Relaxed crystal structures

ScAg (Pm-3m), relaxed in r2SCAN:
{"group": "Pm-3m", "cell": {"a": 3.415}, "sites": [["Sc", "1a", 0, 0, 0], ["Ag", "1b", 0.5, 0.5, 0.5]]}

AgAu (P4/mmm), relaxed in r2SCAN:
{"group": "P4/mmm", "cell": {"a": 2.886, "c": 4.171}, "sites": [["Au", "1a", 0, 0, 0], ["Ag", "1d", 0.5, 0.5, 0.5]]}

AgAu (Pmma), relaxed in r2SCAN:
{"group": "Pmma", "cell": {"a": 4.802, "b": 2.862, "c": 5.069}, "sites": [["Au", "2f", 0.25, 0.5, 0.8338], ["Ag", "2e", 0.25, 0, 0.3355]]}

AgAu (I41/amd), relaxed in r2SCAN:
{"group": "I4_1/amd", "origin": 1, "cell": {"a": 4.116, "c": 8.216}, "sites": [["Au", "4a", 0, 0, 0], ["Ag", "4b", 0, 0, 0.5]]}

AgIn (Pmma), relaxed in r2SCAN:
{"group": "Pmma", "cell": {"a": 5.128, "b": 3.095, "c": 5.14}, "sites": [["In", "2f", 0.25, 0.5, 0.8259], ["Ag", "2e", 0.25, 0, 0.3409]]}

AgAu (R-3m), relaxed in r2SCAN:
{"group": "R-3m", "cell": {"a": 2.907, "c": 14.246}, "sites": [["Au", "3a", 0, 0, 0], ["Ag", "3b", 0, 0, 0.5]]}

AgIn (Pnma), relaxed in r2SCAN:
{"group": "Pnma", "cell": {"a": 7.295, "b": 3.285, "c": 7.051}, "sites": [["Ag", "4c", 0.0097, 0.25, 0.1693], ["In", "4c", 0.1795, 0.25, 0.556]]}

LaAg (Pnma), relaxed in r2SCAN:
{"group": "Pnma", "cell": {"a": 7.76, "b": 4.965, "c": 5.954}, "sites": [["La", "4c", 0.1809, 0.25, 0.1322], ["Ag", "4c", 0.0372, 0.25, 0.6312]]}

LaAg (Cmcm), relaxed in r2SCAN:
{"group": "Cmcm", "cell": {"a": 4.071, "b": 11.532, "c": 4.897}, "sites": [["La", "4c", 0, 0.1422, 0.25], ["Ag", "4c", 0, 0.4265, 0.25]]}
